Relaxed structures from a DFT study of these cases:
- a 2-atom W cluster on Cu(100)
- a single W adatom on Cu(100)
- a 3-atom W cluster on Cu(100)
- a 4-atom W cluster on Cu(100)
- a 5-atom W cluster on Cu(100)
- a 6-atom W cluster on Cu(100)

They can include metastable forms and reference structures, such as a clean host or a free molecule. Learned potentials proposed many of the starting structures, and made any amorphous part.

A slab (Cu80W, net moment 4 μB), relaxed in r2SCAN+rVV10 with the first 32 atoms held:
81
Lattice="10.0709 0 0 0 10.0709 0 0 0 25.6" pbc="T T F"
Cu 0 0 2
Cu 2.518 0 2
Cu 5.035 0 2
Cu 7.553 0 2
Cu 0 2.518 2
Cu 2.518 2.518 2
Cu 5.035 2.518 2
Cu 7.553 2.518 2
Cu 0 5.035 2
Cu 2.518 5.035 2
Cu 5.035 5.035 2
Cu 7.553 5.035 2
Cu 0 7.553 2
Cu 2.518 7.553 2
Cu 5.035 7.553 2
Cu 7.553 7.553 2
Cu 1.259 1.259 3.78
Cu 3.777 1.259 3.78
Cu 6.294 1.259 3.78
Cu 8.812 1.259 3.78
Cu 1.259 3.777 3.78
Cu 3.777 3.777 3.78
Cu 6.294 3.777 3.78
Cu 8.812 3.777 3.78
Cu 1.259 6.294 3.78
Cu 3.777 6.294 3.78
Cu 6.294 6.294 3.78
Cu 8.812 6.294 3.78
Cu 1.259 8.812 3.78
Cu 3.777 8.812 3.78
Cu 6.294 8.812 3.78
Cu 8.812 8.812 3.78
Cu 2.518 0 5.564
Cu 5.035 0 5.564
Cu 7.554 0.001 5.565
Cu 10.07 0.001 5.565
Cu 2.518 2.518 5.564
Cu 5.035 2.518 5.564
Cu 7.554 2.517 5.565
Cu 10.07 2.517 5.565
Cu 0 5.036 5.564
Cu 2.518 5.035 5.569
Cu 5.036 5.035 5.57
Cu 7.553 5.036 5.564
Cu 0 7.553 5.564
Cu 2.518 7.553 5.569
Cu 5.036 7.553 5.569
Cu 7.553 7.553 5.564
Cu 1.257 3.775 7.348
Cu 6.296 3.775 7.349
Cu 1.257 8.814 7.348
Cu 6.296 8.814 7.349
Cu 1.261 1.259 7.355
Cu 3.777 1.259 7.354
Cu 6.292 1.259 7.355
Cu 8.812 1.259 7.357
Cu 3.777 3.781 7.354
Cu 8.812 3.779 7.355
Cu 1.264 6.294 7.354
Cu 3.776 6.294 7.36
Cu 6.29 6.294 7.354
Cu 8.812 6.294 7.354
Cu 3.777 8.807 7.354
Cu 8.812 8.81 7.355
Cu 2.517 0.007 9.087
Cu 5.036 0.006 9.087
Cu 0.003 2.52 9.083
Cu 2.517 2.511 9.087
Cu 5.036 2.511 9.087
Cu 7.551 2.52 9.083
Cu 2.477 4.994 9.126
Cu 5.076 4.995 9.127
Cu 7.56 5.035 9.087
Cu 10.064 5.035 9.087
Cu 2.477 7.595 9.126
Cu 5.076 7.593 9.127
Cu 7.56 7.554 9.087
Cu 10.064 7.554 9.087
Cu 0.003 10.069 9.083
Cu 7.551 10.069 9.083
W 3.775 6.295 10.815

A slab (Cu80W, net moment 3.8 μB), relaxed in RPBE with the first 32 atoms held:
81
Lattice="10.3891 0 0 0 10.3891 0 0 0 26.409" pbc="T T F"
Cu 0 0 2.063
Cu 2.598 0 2.063
Cu 5.194 0 2.063
Cu 7.792 0 2.063
Cu 0 2.598 2.063
Cu 2.598 2.598 2.063
Cu 5.194 2.598 2.063
Cu 7.792 2.598 2.063
Cu 0 5.194 2.063
Cu 2.598 5.194 2.063
Cu 5.194 5.194 2.063
Cu 7.792 5.194 2.063
Cu 0 7.792 2.063
Cu 2.598 7.792 2.063
Cu 5.194 7.792 2.063
Cu 7.792 7.792 2.063
Cu 1.299 1.299 3.9
Cu 3.896 1.299 3.9
Cu 6.493 1.299 3.9
Cu 9.091 1.299 3.9
Cu 1.299 3.896 3.9
Cu 3.896 3.896 3.9
Cu 6.493 3.896 3.9
Cu 9.091 3.896 3.9
Cu 1.299 6.493 3.9
Cu 3.896 6.493 3.9
Cu 6.493 6.493 3.9
Cu 9.091 6.493 3.9
Cu 1.299 9.091 3.9
Cu 3.896 9.091 3.9
Cu 6.493 9.091 3.9
Cu 9.091 9.091 3.9
Cu 0 0.001 5.736
Cu 2.599 -0.001 5.737
Cu 5.194 0 5.737
Cu 7.793 0.001 5.737
Cu -0.001 2.596 5.736
Cu 2.598 2.597 5.736
Cu 5.194 2.598 5.737
Cu 7.793 2.597 5.736
Cu 0 5.195 5.736
Cu 2.597 5.194 5.742
Cu 5.195 5.194 5.743
Cu 7.791 5.196 5.737
Cu 0.001 7.791 5.736
Cu 2.597 7.793 5.742
Cu 5.195 7.793 5.742
Cu 7.791 7.792 5.737
Cu 1.301 1.298 7.579
Cu 3.896 1.299 7.578
Cu 6.492 1.3 7.578
Cu 9.091 1.299 7.582
Cu 1.298 3.895 7.575
Cu 3.896 3.903 7.58
Cu 6.492 3.898 7.577
Cu 9.09 3.898 7.579
Cu 1.306 6.493 7.58
Cu 3.896 6.493 7.586
Cu 6.485 6.494 7.582
Cu 9.091 6.493 7.578
Cu 1.301 9.089 7.577
Cu 3.897 9.082 7.582
Cu 6.492 9.089 7.579
Cu 9.091 9.089 7.578
Cu 2.596 0.007 9.356
Cu 5.198 0.009 9.356
Cu 0.002 2.599 9.353
Cu 2.596 2.59 9.358
Cu 5.197 2.592 9.357
Cu 7.79 2.6 9.353
Cu 2.551 5.149 9.414
Cu 5.235 5.154 9.419
Cu 7.798 5.193 9.356
Cu 10.381 5.193 9.358
Cu 2.557 7.832 9.419
Cu 5.235 7.832 9.423
Cu 7.801 7.795 9.356
Cu 10.384 7.794 9.357
Cu 0.003 10.387 9.353
Cu 7.791 10.388 9.353
W 3.887 6.485 11.088

A slab (Cu80W, net moment 2.6 μB), relaxed in PBEsol with the first 32 atoms held:
81
Lattice="10.08 0 0 0 10.08 0 0 0 25.623" pbc="T T F"
Cu 0 0 2.002
Cu 2.52 0 2.002
Cu 5.04 0 2.002
Cu 7.56 0 2.002
Cu 0 2.52 2.002
Cu 2.52 2.52 2.002
Cu 5.04 2.52 2.002
Cu 7.56 2.52 2.002
Cu 0 5.04 2.002
Cu 2.52 5.04 2.002
Cu 5.04 5.04 2.002
Cu 7.56 5.04 2.002
Cu 0 7.56 2.002
Cu 2.52 7.56 2.002
Cu 5.04 7.56 2.002
Cu 7.56 7.56 2.002
Cu 1.26 1.26 3.783
Cu 3.78 1.26 3.783
Cu 6.3 1.26 3.783
Cu 8.82 1.26 3.783
Cu 1.26 3.78 3.783
Cu 3.78 3.78 3.783
Cu 6.3 3.78 3.783
Cu 8.82 3.78 3.783
Cu 1.26 6.3 3.783
Cu 3.78 6.3 3.783
Cu 6.3 6.3 3.783
Cu 8.82 6.3 3.783
Cu 1.26 8.82 3.783
Cu 3.78 8.82 3.783
Cu 6.3 8.82 3.783
Cu 8.82 8.82 3.783
Cu 2.521 -0.001 5.566
Cu 5.039 -0.001 5.566
Cu 7.562 0.002 5.566
Cu 10.078 0.002 5.566
Cu 2.521 2.521 5.566
Cu 5.039 2.521 5.566
Cu 7.562 2.518 5.566
Cu 10.078 2.518 5.566
Cu 0.001 5.041 5.567
Cu 2.522 5.042 5.575
Cu 5.038 5.042 5.575
Cu 7.559 5.041 5.566
Cu 0.001 7.559 5.566
Cu 2.522 7.558 5.574
Cu 5.038 7.558 5.575
Cu 7.559 7.559 5.566
Cu 1.256 3.776 7.347
Cu 6.304 3.776 7.346
Cu 1.256 8.824 7.346
Cu 6.304 8.824 7.346
Cu 1.264 1.26 7.355
Cu 3.78 1.26 7.355
Cu 6.297 1.26 7.355
Cu 8.82 1.26 7.36
Cu 3.78 3.787 7.357
Cu 8.82 3.784 7.356
Cu 1.267 6.3 7.357
Cu 3.78 6.3 7.382
Cu 6.293 6.3 7.357
Cu 8.82 6.3 7.355
Cu 3.78 8.813 7.357
Cu 8.82 8.817 7.355
Cu 2.519 0.008 9.087
Cu 5.042 0.008 9.086
Cu 0.004 2.523 9.081
Cu 2.519 2.512 9.087
Cu 5.042 2.511 9.086
Cu 7.557 2.523 9.081
Cu 2.463 4.983 9.143
Cu 5.097 4.982 9.142
Cu 7.568 5.039 9.087
Cu 10.071 5.039 9.087
Cu 2.463 7.617 9.142
Cu 5.097 7.617 9.141
Cu 7.568 7.561 9.087
Cu 10.071 7.562 9.086
Cu 0.003 10.077 9.08
Cu 7.557 10.077 9.08
W 3.782 6.301 10.681

A slab (Cu80W2), relaxed in r2SCAN+rVV10 with the first 32 atoms held:
82
Lattice="10.0709 0 0 0 10.0709 0 0 0 25.6" pbc="T T F"
Cu 0 0 2
Cu 2.518 0 2
Cu 5.035 0 2
Cu 7.553 0 2
Cu 0 2.518 2
Cu 2.518 2.518 2
Cu 5.035 2.518 2
Cu 7.553 2.518 2
Cu 0 5.035 2
Cu 2.518 5.035 2
Cu 5.035 5.035 2
Cu 7.553 5.035 2
Cu 0 7.553 2
Cu 2.518 7.553 2
Cu 5.035 7.553 2
Cu 7.553 7.553 2
Cu 1.259 1.259 3.78
Cu 3.777 1.259 3.78
Cu 6.294 1.259 3.78
Cu 8.812 1.259 3.78
Cu 1.259 3.777 3.78
Cu 3.777 3.777 3.78
Cu 6.294 3.777 3.78
Cu 8.812 3.777 3.78
Cu 1.259 6.294 3.78
Cu 3.777 6.294 3.78
Cu 6.294 6.294 3.78
Cu 8.812 6.294 3.78
Cu 1.259 8.812 3.78
Cu 3.777 8.812 3.78
Cu 6.294 8.812 3.78
Cu 8.812 8.812 3.78
Cu 5.04 0 5.573
Cu 0.002 2.518 5.553
Cu 2.518 2.518 5.555
Cu 5.04 2.518 5.57
Cu 7.548 2.518 5.569
Cu -0.001 5.041 5.56
Cu 2.52 5.04 5.562
Cu 5.04 5.036 5.573
Cu 7.547 5.037 5.572
Cu 0.003 7.553 5.569
Cu 2.515 7.553 5.571
Cu 5.035 7.553 5.566
Cu 7.551 7.553 5.565
Cu -0.001 10.065 5.559
Cu 2.52 10.066 5.561
Cu 7.547 10.07 5.572
Cu 1.259 1.251 7.333
Cu 3.778 1.256 7.339
Cu 8.815 1.254 7.331
Cu 1.259 3.784 7.333
Cu 3.777 3.78 7.339
Cu 8.815 3.781 7.331
Cu 6.294 1.275 7.381
Cu 6.294 3.761 7.381
Cu 1.257 6.293 7.362
Cu 3.78 6.293 7.359
Cu 6.293 6.286 7.364
Cu 8.808 6.295 7.355
Cu 1.257 8.813 7.362
Cu 3.78 8.813 7.359
Cu 6.293 8.821 7.364
Cu 8.808 8.812 7.355
Cu 2.513 0.007 9.082
Cu 10.067 0.009 9.084
Cu 0.052 2.517 9.069
Cu 2.469 2.518 9.068
Cu 4.862 2.518 9.149
Cu 7.734 2.518 9.131
Cu 2.514 5.027 9.083
Cu 10.066 5.025 9.084
Cu 5.011 5.055 9.139
Cu 7.578 5.059 9.131
Cu 2.522 7.553 9.085
Cu 5.037 7.554 9.093
Cu 7.55 7.554 9.092
Cu 10.064 7.553 9.085
Cu 7.578 10.048 9.131
Cu 5.012 10.053 9.139
W 6.313 1.432 10.877
W 6.313 3.604 10.877

A slab (Cu80W2), relaxed in RPBE with the first 32 atoms held:
82
Lattice="10.3891 0 0 0 10.3891 0 0 0 26.409" pbc="T T F"
Cu 0 0 2.063
Cu 2.598 0 2.063
Cu 5.194 0 2.063
Cu 7.792 0 2.063
Cu 0 2.598 2.063
Cu 2.598 2.598 2.063
Cu 5.194 2.598 2.063
Cu 7.792 2.598 2.063
Cu 0 5.194 2.063
Cu 2.598 5.194 2.063
Cu 5.194 5.194 2.063
Cu 7.792 5.194 2.063
Cu 0 7.792 2.063
Cu 2.598 7.792 2.063
Cu 5.194 7.792 2.063
Cu 7.792 7.792 2.063
Cu 1.299 1.299 3.9
Cu 3.896 1.299 3.9
Cu 6.493 1.299 3.9
Cu 9.091 1.299 3.9
Cu 1.299 3.896 3.9
Cu 3.896 3.896 3.9
Cu 6.493 3.896 3.9
Cu 9.091 3.896 3.9
Cu 1.299 6.493 3.9
Cu 3.896 6.493 3.9
Cu 6.493 6.493 3.9
Cu 9.091 6.493 3.9
Cu 1.299 9.091 3.9
Cu 3.896 9.091 3.9
Cu 6.493 9.091 3.9
Cu 9.091 9.091 3.9
Cu 5.2 -0.001 5.745
Cu 7.786 -0.001 5.745
Cu 0.001 2.597 5.724
Cu 2.598 2.597 5.725
Cu 5.199 2.598 5.741
Cu 7.787 2.598 5.741
Cu 2.6 5.2 5.733
Cu 5.2 5.196 5.745
Cu 7.786 5.196 5.745
Cu 10.386 5.2 5.733
Cu 0 7.791 5.743
Cu 2.597 7.791 5.743
Cu 5.196 7.792 5.74
Cu 7.79 7.792 5.739
Cu 2.601 10.383 5.733
Cu 10.386 10.383 5.732
Cu 1.3 1.288 7.55
Cu 3.902 1.299 7.566
Cu 6.494 1.32 7.605
Cu 9.086 1.298 7.564
Cu 1.299 3.905 7.553
Cu 3.9 3.897 7.565
Cu 6.493 3.878 7.605
Cu 9.086 3.896 7.563
Cu 1.297 6.491 7.586
Cu 3.903 6.489 7.587
Cu 6.492 6.482 7.593
Cu 9.082 6.488 7.585
Cu 1.298 9.088 7.583
Cu 3.904 9.095 7.586
Cu 6.493 9.106 7.595
Cu 9.082 9.095 7.586
Cu 0.005 0.005 9.347
Cu 2.593 0.006 9.347
Cu 0.059 2.595 9.328
Cu 2.544 2.595 9.332
Cu 5.005 2.601 9.44
Cu 7.985 2.598 9.438
Cu 2.593 5.185 9.351
Cu 5.174 5.207 9.423
Cu 7.81 5.207 9.419
Cu 10.383 5.181 9.354
Cu 2.603 7.791 9.354
Cu 5.197 7.794 9.36
Cu 7.79 7.794 9.359
Cu 10.383 7.789 9.354
Cu 5.174 10.381 9.423
Cu 7.81 10.382 9.422
W 6.492 1.507 11.201
W 6.502 3.697 11.198

A slab (Cu80W2), relaxed in PBEsol with the first 32 atoms held:
82
Lattice="10.08 0 0 0 10.08 0 0 0 25.623" pbc="T T F"
Cu 0 0 2.002
Cu 2.52 0 2.002
Cu 5.04 0 2.002
Cu 7.56 0 2.002
Cu 0 2.52 2.002
Cu 2.52 2.52 2.002
Cu 5.04 2.52 2.002
Cu 7.56 2.52 2.002
Cu 0 5.04 2.002
Cu 2.52 5.04 2.002
Cu 5.04 5.04 2.002
Cu 7.56 5.04 2.002
Cu 0 7.56 2.002
Cu 2.52 7.56 2.002
Cu 5.04 7.56 2.002
Cu 7.56 7.56 2.002
Cu 1.26 1.26 3.783
Cu 3.78 1.26 3.783
Cu 6.3 1.26 3.783
Cu 8.82 1.26 3.783
Cu 1.26 3.78 3.783
Cu 3.78 3.78 3.783
Cu 6.3 3.78 3.783
Cu 8.82 3.78 3.783
Cu 1.26 6.3 3.783
Cu 3.78 6.3 3.783
Cu 6.3 6.3 3.783
Cu 8.82 6.3 3.783
Cu 1.26 8.82 3.783
Cu 3.78 8.82 3.783
Cu 6.3 8.82 3.783
Cu 8.82 8.82 3.783
Cu 5.047 -0.001 5.574
Cu 7.554 -0.001 5.574
Cu 0 2.52 5.557
Cu 2.519 2.52 5.556
Cu 5.046 2.52 5.572
Cu 7.554 2.52 5.572
Cu 2.522 5.046 5.562
Cu 5.046 5.041 5.575
Cu 7.554 5.04 5.575
Cu 10.077 5.046 5.563
Cu 0.002 7.561 5.573
Cu 2.518 7.56 5.572
Cu 5.041 7.56 5.569
Cu 7.559 7.56 5.569
Cu 2.522 10.074 5.562
Cu 10.078 10.075 5.563
Cu 1.261 1.252 7.334
Cu 3.779 1.256 7.335
Cu 8.82 1.256 7.338
Cu 1.26 3.789 7.333
Cu 3.779 3.785 7.336
Cu 8.819 3.784 7.339
Cu 6.301 1.276 7.385
Cu 6.299 3.763 7.386
Cu 1.26 6.301 7.362
Cu 3.784 6.3 7.359
Cu 6.3 6.289 7.367
Cu 8.815 6.299 7.359
Cu 1.261 8.823 7.365
Cu 3.784 8.821 7.359
Cu 6.301 8.829 7.367
Cu 8.816 8.821 7.36
Cu 0 0.011 9.083
Cu 2.526 0.014 9.086
Cu 0.054 2.52 9.063
Cu 2.468 2.522 9.067
Cu 4.856 2.519 9.138
Cu 7.741 2.519 9.147
Cu 0 5.031 9.081
Cu 2.519 5.032 9.081
Cu 5.014 5.061 9.138
Cu 7.583 5.06 9.14
Cu 2.526 7.562 9.084
Cu 5.043 7.559 9.09
Cu 7.558 7.559 9.091
Cu 10.074 7.561 9.084
Cu 5.016 10.056 9.136
Cu 7.584 10.058 9.141
W 6.288 1.428 10.866
W 6.292 3.609 10.867

A slab (Cu80W3), relaxed in r2SCAN+rVV10 with the first 32 atoms held:
83
Lattice="10.0709 0 0 0 10.0709 0 0 0 25.6" pbc="T T F"
Cu 0 0 2
Cu 2.518 0 2
Cu 5.035 0 2
Cu 7.553 0 2
Cu 0 2.518 2
Cu 2.518 2.518 2
Cu 5.035 2.518 2
Cu 7.553 2.518 2
Cu 0 5.035 2
Cu 2.518 5.035 2
Cu 5.035 5.035 2
Cu 7.553 5.035 2
Cu 0 7.553 2
Cu 2.518 7.553 2
Cu 5.035 7.553 2
Cu 7.553 7.553 2
Cu 1.259 1.259 3.78
Cu 3.777 1.259 3.78
Cu 6.294 1.259 3.78
Cu 8.812 1.259 3.78
Cu 1.259 3.777 3.78
Cu 3.777 3.777 3.78
Cu 6.294 3.777 3.78
Cu 8.812 3.777 3.78
Cu 1.259 6.294 3.78
Cu 3.777 6.294 3.78
Cu 6.294 6.294 3.78
Cu 8.812 6.294 3.78
Cu 1.259 8.812 3.78
Cu 3.777 8.812 3.78
Cu 6.294 8.812 3.78
Cu 8.812 8.812 3.78
Cu 0.016 2.517 5.557
Cu 2.517 2.514 5.569
Cu 5.016 2.522 5.555
Cu 7.552 2.519 5.564
Cu 0.009 5.045 5.559
Cu 2.514 5.036 5.574
Cu 5.019 5.052 5.56
Cu 7.549 5.055 5.555
Cu 0.009 7.549 5.57
Cu 2.516 7.555 5.578
Cu 5.035 7.557 5.574
Cu 7.557 7.554 5.569
Cu 0.017 10.054 5.562
Cu 2.522 10.062 5.57
Cu 5.026 10.062 5.559
Cu 7.554 10.055 5.557
Cu 6.261 1.244 7.291
Cu 8.841 1.23 7.288
Cu 6.259 3.812 7.289
Cu 8.828 3.81 7.291
Cu 1.269 1.247 7.358
Cu 3.782 1.26 7.372
Cu 1.253 3.772 7.365
Cu 3.768 3.765 7.362
Cu 1.24 6.274 7.383
Cu 3.767 6.304 7.359
Cu 6.306 6.304 7.362
Cu 8.811 6.29 7.371
Cu 1.27 8.801 7.382
Cu 3.797 8.831 7.383
Cu 6.299 8.818 7.365
Cu 8.824 8.802 7.358
Cu 7.549 2.522 8.837
Cu 2.552 0.002 9.105
Cu 0.002 2.488 9.1
Cu 2.491 2.512 9.11
Cu 2.502 5.027 9.106
Cu 5.005 5.065 9.074
Cu 2.526 7.545 9.094
Cu 10.069 7.519 9.105
Cu 5.045 7.568 9.106
Cu 7.559 7.58 9.11
Cu 0.017 10.054 9.107
Cu 7.583 10.069 9.1
Cu 5.103 0.032 9.173
Cu 4.978 2.505 9.172
Cu 10.039 4.968 9.173
Cu 7.566 5.093 9.172
W 6.778 1.585 11
W 8.487 3.294 11
W 6.219 3.852 11.007

A slab (Cu80W3, net moment 0.5 μB), relaxed in r2SCAN+rVV10 with the first 32 atoms held:
83
Lattice="10.0709 0 0 0 10.0709 0 0 0 25.6" pbc="T T F"
Cu 0 0 2
Cu 2.518 0 2
Cu 5.035 0 2
Cu 7.553 0 2
Cu 0 2.518 2
Cu 2.518 2.518 2
Cu 5.035 2.518 2
Cu 7.553 2.518 2
Cu 0 5.035 2
Cu 2.518 5.035 2
Cu 5.035 5.035 2
Cu 7.553 5.035 2
Cu 0 7.553 2
Cu 2.518 7.553 2
Cu 5.035 7.553 2
Cu 7.553 7.553 2
Cu 1.259 1.259 3.78
Cu 3.777 1.259 3.78
Cu 6.294 1.259 3.78
Cu 8.812 1.259 3.78
Cu 1.259 3.777 3.78
Cu 3.777 3.777 3.78
Cu 6.294 3.777 3.78
Cu 8.812 3.777 3.78
Cu 1.259 6.294 3.78
Cu 3.777 6.294 3.78
Cu 6.294 6.294 3.78
Cu 8.812 6.294 3.78
Cu 1.259 8.812 3.78
Cu 3.777 8.812 3.78
Cu 6.294 8.812 3.78
Cu 8.812 8.812 3.78
Cu 5.043 0.006 5.579
Cu 7.546 0.006 5.579
Cu 2.519 2.518 5.555
Cu 5.043 2.518 5.576
Cu 7.545 2.518 5.576
Cu 10.069 2.518 5.555
Cu 0 5.041 5.558
Cu 2.518 5.041 5.558
Cu 5.043 5.03 5.58
Cu 7.546 5.03 5.579
Cu 0.008 7.553 5.558
Cu 2.51 7.553 5.559
Cu 5.037 7.553 5.564
Cu 7.552 7.553 5.563
Cu 0 10.066 5.558
Cu 2.518 10.066 5.558
Cu 1.259 1.253 7.336
Cu 3.766 1.254 7.335
Cu 8.822 1.254 7.335
Cu 1.259 3.783 7.336
Cu 3.766 3.782 7.335
Cu 8.822 3.782 7.335
Cu 3.77 6.305 7.341
Cu 8.819 6.305 7.341
Cu 3.77 8.802 7.341
Cu 8.819 8.802 7.341
Cu 6.294 1.285 7.416
Cu 6.294 3.751 7.416
Cu 1.259 6.293 7.36
Cu 6.295 6.29 7.356
Cu 1.259 8.814 7.36
Cu 6.295 8.816 7.356
Cu 0.003 0.007 9.087
Cu 2.515 0.007 9.087
Cu 0.062 2.518 9.08
Cu 2.455 2.518 9.08
Cu 0.003 5.029 9.087
Cu 2.515 5.029 9.087
Cu 4.987 5.085 9.105
Cu 7.602 5.085 9.105
Cu 2.522 7.553 9.085
Cu 5.041 7.553 9.101
Cu 7.548 7.553 9.101
Cu 10.067 7.553 9.085
Cu 4.987 10.021 9.104
Cu 7.602 10.021 9.105
Cu 4.822 2.518 9.16
Cu 7.766 2.518 9.159
W 6.295 1.318 10.853
W 6.295 3.718 10.853
W 6.306 2.518 12.853

A slab (Cu80W3), relaxed in RPBE with the first 32 atoms held:
83
Lattice="10.3891 0 0 0 10.3891 0 0 0 26.409" pbc="T T F"
Cu 0 0 2.063
Cu 2.598 0 2.063
Cu 5.194 0 2.063
Cu 7.792 0 2.063
Cu 0 2.598 2.063
Cu 2.598 2.598 2.063
Cu 5.194 2.598 2.063
Cu 7.792 2.598 2.063
Cu 0 5.194 2.063
Cu 2.598 5.194 2.063
Cu 5.194 5.194 2.063
Cu 7.792 5.194 2.063
Cu 0 7.792 2.063
Cu 2.598 7.792 2.063
Cu 5.194 7.792 2.063
Cu 7.792 7.792 2.063
Cu 1.299 1.299 3.9
Cu 3.896 1.299 3.9
Cu 6.493 1.299 3.9
Cu 9.091 1.299 3.9
Cu 1.299 3.896 3.9
Cu 3.896 3.896 3.9
Cu 6.493 3.896 3.9
Cu 9.091 3.896 3.9
Cu 1.299 6.493 3.9
Cu 3.896 6.493 3.9
Cu 6.493 6.493 3.9
Cu 9.091 6.493 3.9
Cu 1.299 9.091 3.9
Cu 3.896 9.091 3.9
Cu 6.493 9.091 3.9
Cu 9.091 9.091 3.9
Cu 0.018 2.597 5.727
Cu 2.597 2.594 5.742
Cu 5.173 2.601 5.725
Cu 7.791 2.598 5.731
Cu 0.009 5.205 5.732
Cu 2.595 5.195 5.747
Cu 5.179 5.211 5.733
Cu 7.789 5.216 5.725
Cu 0.007 7.787 5.743
Cu 5.194 7.795 5.747
Cu 7.795 7.792 5.742
Cu 0.017 10.372 5.733
Cu 2.602 10.382 5.743
Cu 5.185 10.381 5.732
Cu 7.793 10.372 5.727
Cu 2.597 7.793 5.752
Cu 6.462 1.288 7.512
Cu 9.117 1.272 7.508
Cu 6.462 3.927 7.507
Cu 9.102 3.927 7.512
Cu 1.305 1.289 7.585
Cu 3.906 1.304 7.603
Cu 1.289 3.89 7.591
Cu 3.893 3.883 7.591
Cu 1.278 6.471 7.609
Cu 3.892 6.498 7.589
Cu 6.507 6.497 7.591
Cu 9.085 6.483 7.603
Cu 1.31 9.079 7.604
Cu 3.919 9.111 7.609
Cu 6.499 9.101 7.591
Cu 9.1 9.085 7.585
Cu 7.791 2.598 9.109
Cu 2.629 0.001 9.371
Cu 7.817 0.01 9.383
Cu 2.567 2.591 9.374
Cu 10.38 2.572 9.383
Cu 2.583 5.185 9.372
Cu 5.172 5.217 9.36
Cu -0.001 7.76 9.371
Cu 2.605 7.785 9.362
Cu 5.205 7.807 9.373
Cu 7.798 7.822 9.374
Cu 0.017 10.372 9.374
Cu 5.268 0.038 9.451
Cu 5.143 2.588 9.468
Cu 10.351 5.121 9.451
Cu 7.801 5.246 9.468
W 7.002 1.669 11.327
W 8.72 3.388 11.327
W 6.432 3.958 11.34

A slab (Cu80W3), relaxed in PBEsol with the first 32 atoms held:
83
Lattice="10.08 0 0 0 10.08 0 0 0 25.623" pbc="T T F"
Cu 0 0 2.002
Cu 2.52 0 2.002
Cu 5.04 0 2.002
Cu 7.56 0 2.002
Cu 0 2.52 2.002
Cu 2.52 2.52 2.002
Cu 5.04 2.52 2.002
Cu 7.56 2.52 2.002
Cu 0 5.04 2.002
Cu 2.52 5.04 2.002
Cu 5.04 5.04 2.002
Cu 7.56 5.04 2.002
Cu 0 7.56 2.002
Cu 2.52 7.56 2.002
Cu 5.04 7.56 2.002
Cu 7.56 7.56 2.002
Cu 1.26 1.26 3.783
Cu 3.78 1.26 3.783
Cu 6.3 1.26 3.783
Cu 8.82 1.26 3.783
Cu 1.26 3.78 3.783
Cu 3.78 3.78 3.783
Cu 6.3 3.78 3.783
Cu 8.82 3.78 3.783
Cu 1.26 6.3 3.783
Cu 3.78 6.3 3.783
Cu 6.3 6.3 3.783
Cu 8.82 6.3 3.783
Cu 1.26 8.82 3.783
Cu 3.78 8.82 3.783
Cu 6.3 8.82 3.783
Cu 8.82 8.82 3.783
Cu 0.015 2.519 5.559
Cu 2.52 2.517 5.572
Cu 5.022 2.524 5.557
Cu 7.558 2.522 5.567
Cu 0.008 5.049 5.562
Cu 2.516 5.04 5.576
Cu 5.024 5.056 5.562
Cu 7.556 5.059 5.557
Cu 0.008 7.555 5.572
Cu 2.519 7.561 5.58
Cu 5.04 7.564 5.576
Cu 7.563 7.561 5.572
Cu 0.017 10.063 5.563
Cu 2.525 10.072 5.572
Cu 5.031 10.072 5.562
Cu 7.561 10.065 5.559
Cu 6.266 1.244 7.294
Cu 8.85 1.23 7.29
Cu 6.263 3.817 7.293
Cu 8.836 3.814 7.294
Cu 1.271 1.247 7.359
Cu 3.787 1.262 7.374
Cu 1.252 3.774 7.367
Cu 3.771 3.77 7.364
Cu 1.241 6.279 7.383
Cu 3.771 6.309 7.36
Cu 6.31 6.309 7.364
Cu 8.818 6.293 7.374
Cu 1.272 8.808 7.38
Cu 3.801 8.839 7.384
Cu 6.306 8.828 7.367
Cu 8.833 8.809 7.359
Cu 7.555 2.525 8.834
Cu 2.554 0.002 9.101
Cu 0.002 2.485 9.103
Cu 2.493 2.514 9.105
Cu 2.503 5.031 9.102
Cu 5.007 5.073 9.079
Cu 10.079 7.526 9.101
Cu 2.528 7.552 9.091
Cu 5.049 7.577 9.102
Cu 7.566 7.587 9.105
Cu 0.019 10.061 9.105
Cu 7.595 10.078 9.103
Cu 5.108 0.032 9.176
Cu 4.982 2.509 9.178
Cu 10.048 4.972 9.176
Cu 7.571 5.099 9.178
W 6.783 1.583 10.984
W 8.498 3.299 10.983
W 6.225 3.855 10.997
